Relaxed point defects in Fe3Ni2 (P4/mmm)

Each is one defect in a periodic cell, named by the atoms that it adds and removes. Nearby atoms may have rearranged, and its site needn't be the most stable one. Unless it was free, the lattice is the bulk crystal's, which may come from another functional.

One Fe vacancy (Fe71Ni48, net moment 232.1 μB), relaxed in r2SCAN:
119
Lattice="2.504 -7.512 18.0584 -7.512 15.0239 -18.0584 5.008 -30.0478 36.1167" pbc="T T T"
Ni -6.266 11.282 -12.708
Fe -6.247 8.765 -9.05
Fe -5.01 7.512 -7.098
Ni -3.754 6.261 -5.333
Fe -5.006 5.008 -3.553
Fe -5.006 7.512 -3.552
Ni -3.756 3.756 -1.771
Fe -2.504 0 0.006
Fe -2.504 2.504 0.004
Ni -3.759 -1.253 1.782
Ni -1.255 -1.254 1.782
Ni -3.759 1.253 1.782
Ni -1.255 1.254 1.782
Ni -3.754 3.753 1.783
Fe 0 -2.52 3.544
Fe -2.529 0 3.549
Fe -2.512 -2.503 3.574
Fe -2.512 2.503 3.574
Ni -3.763 -3.77 5.35
Ni -1.243 -1.238 5.297
Ni -1.245 -3.741 5.35
Ni -3.752 -1.247 5.373
Ni -3.752 1.247 5.373
Fe -2.521 -5.014 7.089
Fe 0 -4.962 7.102
Fe -2.488 -2.498 7.09
Fe -0.001 -2.357 7.071
Fe -2.362 0 7.079
Fe -1.267 -6.259 9.008
Fe -1.25 -3.742 9.013
Fe -3.743 -1.253 9.008
Fe -1.239 -1.241 9.017
Fe -2.502 -7.512 10.96
Fe 0 -7.512 10.955
Fe -2.499 -5.007 10.966
Fe 0 -5.014 10.957
Fe -2.509 -2.505 10.966
Fe 0 -2.506 10.958
Ni -1.251 -8.763 12.734
Ni 1.251 -8.763 12.734
Ni -1.251 -6.261 12.734
Ni 1.251 -6.261 12.734
Ni -1.251 -3.756 12.731
Fe -2.505 -10.016 14.505
Fe 0 -10.017 14.508
Fe -2.506 -7.512 14.506
Fe 0 -7.512 14.51
Fe -2.505 -5.008 14.505
Fe 0 -5.007 14.508
Ni -1.252 -11.268 16.287
Ni 1.252 -11.267 16.287
Ni -1.252 -8.764 16.287
Ni 1.253 -8.764 16.288
Ni -1.252 -6.26 16.287
Ni 1.253 -6.26 16.288
Fe 0 -15.024 18.065
Fe 2.503 -15.024 18.064
Fe 0 -12.52 18.062
Fe 2.504 -12.518 18.062
Fe 0 -10.016 18.063
Fe 2.504 -10.016 18.066
Ni -1.249 -16.278 19.841
Ni 1.255 -16.277 19.84
Ni -1.249 -13.77 19.841
Ni 1.255 -13.771 19.84
Ni -1.25 -11.265 19.841
Ni 1.251 -11.271 19.842
Fe 0.007 -17.528 21.632
Fe 2.504 -17.519 21.635
Fe 0.025 -15.024 21.608
Fe 2.504 -15.024 21.633
Fe 0.007 -12.52 21.632
Fe 2.504 -12.529 21.635
Ni 1.259 -18.794 23.409
Ni -1.261 -16.262 23.355
Ni 1.249 -16.271 23.431
Ni -1.261 -13.786 23.355
Ni 1.249 -13.777 23.431
Fe 2.503 -20.179 25.129
Fe 0.016 -20.038 25.148
Fe -0.017 -17.521 25.147
Fe -0.142 -15.024 25.135
Fe 2.504 -17.574 25.16
Fe 2.504 -15.024 25.178
Fe 1.265 -21.295 27.076
Fe 3.744 -21.295 27.075
Fe 1.254 -18.794 27.071
Fe 3.753 -18.794 27.071
Fe 1.237 -16.277 27.066
Fe 2.504 -22.536 28.999
Fe -0.005 -20.031 29.025
Fe 2.504 -20.03 29.017
Fe 0.005 -17.529 29.024
Fe 2.504 -17.522 29.016
Ni 3.754 -23.787 30.783
Ni 1.254 -21.285 30.784
Ni 3.754 -21.285 30.783
Ni 1.253 -18.78 30.789
Ni 3.755 -18.779 30.789
Fe 2.505 -25.039 32.564
Fe 2.505 -22.536 32.562
Fe 0.002 -20.032 32.563
Fe 2.505 -20.032 32.564
Ni 3.756 -26.292 34.345
Ni 1.252 -23.788 34.345
Ni 3.756 -23.788 34.345
Ni 1.252 -21.284 34.345
Ni 3.756 -21.284 34.345
Fe 5.008 -30.048 36.123
Fe 5.008 -27.544 36.125
Fe 2.504 -25.039 36.121
Fe 5.008 -25.041 36.121
Ni 3.755 -26.289 37.9
Fe 5.007 -30.048 39.656
Fe 5.008 -27.527 39.66
Ni 3.765 -28.81 41.414
Fe 6.257 -33.79 45.129
Fe 6.248 -31.289 45.134
Ni 6.259 -33.804 48.847

One Ni vacancy (Fe72Ni47, net moment 234 μB), relaxed in r2SCAN:
119
Lattice="2.504 -7.512 18.0584 -7.512 15.0239 -18.0584 5.008 -30.0478 36.1167" pbc="T T T"
Ni -6.26 11.271 -12.734
Fe -5.009 7.512 -7.087
Ni -3.756 6.262 -5.315
Fe -5.008 5.013 -3.542
Fe -4.998 7.521 -3.535
Ni -3.756 3.759 -1.775
Fe -5.002 2.509 -0.002
Fe -2.509 2.508 -0.001
Fe -5.008 5.009 -0.003
Ni -3.756 -1.254 1.771
Ni -1.253 -1.253 1.771
Ni -3.756 1.252 1.771
Ni -1.256 1.252 1.772
Ni -3.756 3.758 1.771
Fe -2.504 -2.505 3.551
Fe 0 -2.503 3.551
Fe -2.51 -0.004 3.55
Fe -2.51 2.508 3.55
Ni -3.756 -3.765 5.302
Ni -1.254 -3.758 5.316
Ni -3.756 -1.255 5.324
Ni -1.25 -1.25 5.317
Ni -3.756 1.252 5.325
Fe -2.513 -5.017 7.071
Fe -0.007 -5.007 7.081
Fe -2.504 -2.512 7.079
Fe 0 -2.497 7.079
Fe -2.498 -0.001 7.081
Fe -3.755 -6.26 9.029
Fe -1.256 -6.26 9.026
Fe 1.251 -6.26 9.024
Fe -3.756 -3.758 9.025
Fe -1.254 -3.757 9.026
Fe 1.251 -3.754 9.026
Fe -1.25 -1.252 9.025
Fe -2.503 -7.512 10.977
Fe 0 -7.511 10.976
Fe -2.503 -5.008 10.977
Fe 0 -5.009 10.976
Fe -2.504 -2.504 10.975
Fe 0 -2.506 10.975
Ni -1.252 -8.765 12.745
Ni 1.253 -8.763 12.743
Ni -1.252 -6.26 12.747
Ni 1.255 -6.26 12.745
Ni -1.252 -3.755 12.745
Fe -2.504 -10.021 14.516
Fe 0.001 -10.021 14.516
Fe -2.509 -7.513 14.514
Fe 0.006 -7.513 14.515
Fe -2.509 -5.007 14.514
Fe 0.006 -5.007 14.515
Ni -1.252 -11.276 16.302
Ni 1.25 -11.27 16.29
Ni -1.252 -8.767 16.283
Ni 1.254 -8.762 16.29
Ni -1.252 -6.26 16.284
Ni 1.257 -6.26 16.303
Fe 0.003 -15.024 18.101
Fe 0.003 -12.52 18.101
Fe -2.504 -10.017 18.055
Fe 0 -10.017 18.055
Fe -2.498 -7.516 18.056
Fe -0.005 -7.516 18.057
Ni -1.252 -16.275 19.829
Ni 1.253 -16.277 19.829
Ni 1.256 -13.772 19.828
Ni -1.252 -11.269 19.829
Ni 1.253 -11.266 19.829
Fe 0 -17.527 21.609
Fe 2.504 -17.529 21.61
Fe 0.004 -15.025 21.564
Fe 2.508 -15.028 21.608
Fe 0.004 -12.519 21.564
Fe 2.508 -12.516 21.608
Ni -1.252 -13.772 23.303
Ni 1.254 -18.782 23.375
Ni -1.252 -16.267 23.36
Ni 1.25 -16.274 23.375
Ni 1.247 -13.772 23.361
Fe 0.006 -20.031 25.14
Fe 2.513 -20.04 25.129
Fe 0 -17.52 25.137
Fe 2.504 -17.535 25.137
Fe -0.009 -15.015 25.129
Fe 2.497 -15.025 25.14
Fe 1.256 -21.284 27.081
Fe 1.254 -18.78 27.084
Fe -1.252 -16.273 27.084
Fe 1.25 -16.275 27.085
Fe 3.755 -16.278 27.084
Fe 2.504 -22.537 29.032
Fe -0.001 -20.032 29.03
Fe 2.504 -20.031 29.032
Fe 0 -17.528 29.034
Fe 2.504 -17.526 29.034
Ni 3.755 -23.788 30.8
Ni 1.251 -21.284 30.792
Ni 3.753 -21.284 30.801
Ni 1.252 -18.782 30.802
Ni 3.755 -18.78 30.8
Fe 2.505 -25.034 32.574
Fe 2.495 -22.527 32.581
Fe 0.01 -20.041 32.581
Fe 2.495 -20.041 32.581
Ni 3.758 -26.294 34.349
Ni 3.754 -23.786 34.349
Ni 1.252 -23.779 34.361
Ni 1.252 -21.284 34.419
Ni 3.751 -21.284 34.361
Fe 2.504 -25.039 36.113
Fe 5.005 -30.048 36.16
Fe 5.005 -27.544 36.16
Ni 3.755 -26.29 37.888
Fe 5.003 -30.049 39.623
Fe 5.003 -27.543 39.623
Ni 3.761 -28.796 41.419
Fe 5.017 -30.039 43.188
Ni 6.261 -33.805 48.86
